Relaxed crystal structures

Ba2CuCoN2 (P42/mnm), relaxed in r2SCAN:
{"group": "P4_2/mnm", "cell": {"a": 5.256, "c": 8.365}, "sites": [["Ba", "4d", 0, 0.5, 0.25], ["Cu", "2a", 0, 0, 0], ["Co", "2b", 0, 0, 0.5], ["N", "4f", 0.2565, 0.2565, 0]]}

Ba2CuCoN2 (Pbcm), relaxed in r2SCAN:
{"group": "Pbcm", "cell": {"a": 5.467, "b": 9.702, "c": 18.264}, "sites": [["Ba", "4c", 0.7408, 0.25, 0], ["Ba", "8e", 0.2245, 0.409, 0.1291], ["Ba", "4d", 0.7721, 0.5766, 0.25], ["Cu", "8e", 0.2397, 0.0777, 0.0585], ["Co", "8e", 0.6836, 0.225, 0.1833], ["N", "4a", 0, 0, 0], ["N", "8e", 0.4707, 0.1542, 0.1194], ["N", "4d", 0.8925, 0.2979, 0.25]]}

Ba2CuCoN2 (P2/c), relaxed in r2SCAN:
{"group": "P2/c", "cell": {"a": 9.409, "b": 5.495, "c": 9.57, "beta": 91.7}, "sites": [["Ba", "2e", 0, 0.706, 0.25], ["Ba", "2f", 0.5, 0.7179, 0.25], ["Ba", "4g", 0.2464, 0.2528, 0.4233], ["Co", "4g", 0.1201, 0.2134, 0.076], ["Cu", "4g", 0.3786, 0.2176, 0.0777], ["N", "2a", 0, 0, 0], ["N", "2d", 0.5, 0, 0], ["N", "4g", 0.2436, 0.4304, 0.1519]]}

Ba2CuCoN2 (Pbcm), relaxed in r2SCAN:
{"group": "Pbcm", "cell": {"a": 5.495, "b": 9.522, "c": 18.999}, "sites": [["Ba", "4c", 0.7077, 0.25, 0], ["Ba", "8e", 0.2438, 0.4154, 0.1238], ["Ba", "4d", 0.726, 0.2268, 0.25], ["Co", "8e", 0.2181, 0.0734, 0.0579], ["Cu", "8e", 0.23, 0.066, 0.185], ["N", "4a", 0, 0, 0], ["N", "8e", 0.4404, 0.1451, 0.1177], ["N", "4d", 0.0131, 0.9883, 0.25]]}

Ba2CuCoN2 (P21/c), relaxed in r2SCAN:
{"group": "P2_1/c", "cell": {"a": 4.834, "b": 5.477, "c": 9.491, "beta": 90.38}, "sites": [["Ba", "4e", 0.2488, -0.0245, 0.3416], ["Co", "2a", 0, 0, 0], ["Cu", "2b", 0.5, 0, 0], ["N", "4e", 0.2377, 0.219, 0.0754]]}

Ba2CuCoN2 (Fmmm), relaxed in r2SCAN:
{"group": "Fmmm", "cell": {"a": 12.831, "b": 13.122, "c": 5.801}, "sites": [["Ba", "16o", 0.3552, 0.1489, 0], ["Cu", "8g", 0.133, 0, 0], ["Co", "8h", 0, 0.1361, 0], ["N", "16o", 0.1409, 0.1441, 0]]}

Ba2CuCoN2 (P21/c), relaxed in r2SCAN:
{"group": "P2_1/c", "cell": {"a": 14.352, "b": 5.498, "c": 9.56, "beta": 101.13}, "sites": [["Ba", "4e", 0.0849, 0.9665, 0.6996], ["Ba", "4e", 0.2465, 0.5047, 0.5836], ["Ba", "4e", 0.4141, 0.9765, 0.8191], ["Co", "2a", 0, 0, 0], ["Co", "4e", 0.1548, 0.4478, 0.9014], ["Cu", "4e", 0.3271, 0.4671, 0.9589], ["Cu", "2d", 0.5, 0.5, 0], ["N", "4e", 0.0763, 0.2254, 0.9512], ["N", "4e", 0.2348, 0.6716, 0.8543], ["N", "4e", 0.4223, 0.2632, 0.0597]]}

Ba2CuCoN2 (Cmcm), relaxed in r2SCAN:
{"group": "Cmcm", "cell": {"a": 5.652, "b": 9.442, "c": 18.935}, "sites": [["Ba", "4b", 0, 0.5, 0], ["Ba", "8f", 0, 0.8321, 0.1229], ["Ba", "4c", 0, 0.4531, 0.25], ["Co", "8f", 0, 0.1476, 0.0575], ["Cu", "8f", 0, 0.1409, 0.1847], ["N", "4a", 0, 0, 0], ["N", "8f", 0, 0.2916, 0.1186], ["N", "4c", 0, 0.9938, 0.25]]}

Ba2CuCoN2 (P21/m), relaxed in r2SCAN:
{"group": "P2_1/m", "cell": {"a": 5.467, "b": 4.858, "c": 9.479, "beta": 92.11}, "sites": [["Ba", "2e", 0.9685, 0.25, 0.3408], ["Ba", "2e", 0.5185, 0.25, 0.8431], ["Co", "2a", 0, 0, 0], ["Cu", "2d", 0.5, 0, 0.5], ["N", "2e", 0.2123, 0.25, 0.0755], ["N", "2e", 0.2791, 0.25, 0.5749]]}

Ba2CuCoN2 (P21/c), relaxed in r2SCAN:
{"group": "P2_1/c", "cell": {"a": 19.181, "b": 5.519, "c": 9.51, "beta": 98.72}, "sites": [["Ba", "4e", 0.0619, 0.4943, 0.8633], ["Ba", "4e", 0.1874, 0.9582, 0.7327], ["Ba", "4e", 0.3113, 0.4944, 0.6017], ["Ba", "4e", 0.4358, 0.9754, 0.8244], ["Cu", "2a", 0, 0, 0], ["Cu", "4e", 0.3719, 0.4745, 0.969], ["Cu", "2d", 0.5, 0.5, 0], ["Co", "4e", 0.1285, 0.0345, 0.0385], ["Co", "4e", 0.2444, 0.4667, 0.9258], ["N", "4e", 0.0727, 0.8072, 0.097], ["N", "4e", 0.1857, 0.2522, 0.9811], ["N", "4e", 0.3043, 0.6858, 0.8717], ["N", "4e", 0.4413, 0.2652, 0.063]]}

Ba2CuCoN2 (P2/c), relaxed in r2SCAN:
{"group": "P2/c", "cell": {"a": 28.815, "b": 5.539, "c": 9.524, "beta": 101.5}, "sites": [["Ba", "2e", 0, 0.2889, 0.25], ["Ba", "4g", 0.0833, 0.2444, 0.6323], ["Ba", "4g", 0.1669, 0.2551, 0.3728], ["Ba", "4g", 0.2506, 0.2092, 0.7556], ["Ba", "4g", 0.3333, 0.7418, 0.6377], ["Ba", "4g", 0.416, 0.7606, 0.377], ["Ba", "2f", 0.5, 0.2794, 0.25], ["Co", "4g", 0.0387, 0.2167, 0.9492], ["Co", "4g", 0.2115, 0.2842, 0.0558], ["Co", "4g", 0.2888, 0.718, 0.954], ["Cu", "4g", 0.1251, 0.25, 0.0027], ["Cu", "4g", 0.3747, 0.7383, 0.0118], ["Cu", "4g", 0.4628, 0.7683, 0.0612], ["N", "2a", 0, 0, 0], ["N", "4g", 0.0765, 0.4421, 0.898], ["N", "4g", 0.1739, 0.0581, 0.1073], ["N", "4g", 0.2499, 0.502, 0.0043], ["N", "4g", 0.3281, 0.9403, 0.9051], ["N", "4g", 0.4219, 0.5401, 0.114], ["N", "2d", 0.5, 0, 0]]}

BaCuN (C2/c), no spin, relaxed in r2SCAN:
{"group": "C2/c", "cell": {"a": 14.401, "b": 5.575, "c": 9.493, "beta": 102.78}, "sites": [["Ba", "4e", 0, 0.2827, 0.25], ["Ba", "8f", 0.1684, 0.2384, 0.6292], ["Cu", "4c", 0.25, 0.25, 0], ["Cu", "8f", 0.0743, 0.2315, 0.9413], ["N", "4a", 0, 0, 0], ["N", "8f", 0.1587, 0.457, 0.8942]]}

BaCuN (Pnma), no spin, relaxed in r2SCAN:
{"group": "Pnma", "cell": {"a": 9.401, "b": 4.835, "c": 5.522}, "sites": [["Ba", "4c", 0.1578, 0.25, 0.474], ["Cu", "4a", 0, 0, 0], ["N", "4c", 0.4245, 0.25, 0.7262]]}

Ba2CuCoN2 (P21/c), relaxed in r2SCAN:
{"group": "P2_1/c", "cell": {"a": 28.359, "b": 5.509, "c": 9.532, "beta": 90.63}, "sites": [["Ba", "4e", 0.0414, 0.0037, 0.6575], ["Ba", "4e", 0.126, 0.5428, 0.8293], ["Ba", "4e", 0.2069, 0.0001, 0.0011], ["Ba", "4e", 0.2887, 0.5377, 0.8297], ["Ba", "4e", 0.3741, 0.0073, 0.657], ["Ba", "4e", 0.4572, 0.5258, 0.8433], ["Cu", "2a", 0, 0, 0], ["Cu", "2b", 0.5, 0, 0], ["Cu", "4e", 0.3285, 0.0211, 0.9995], ["Cu", "4e", 0.4146, 0.0117, 0.0018], ["Co", "4e", 0.0859, 0.0358, 0.0045], ["Co", "4e", 0.165, 0.0394, 0.6534], ["Co", "4e", 0.251, 0.0371, 0.6549], ["N", "4e", 0.049, 0.6918, 0.4272], ["N", "4e", 0.1236, 0.2441, 0.5816], ["N", "4e", 0.2077, 0.6701, 0.2267], ["N", "4e", 0.2917, 0.2453, 0.583], ["N", "4e", 0.3704, 0.704, 0.425], ["N", "4e", 0.4592, 0.2295, 0.0781]]}
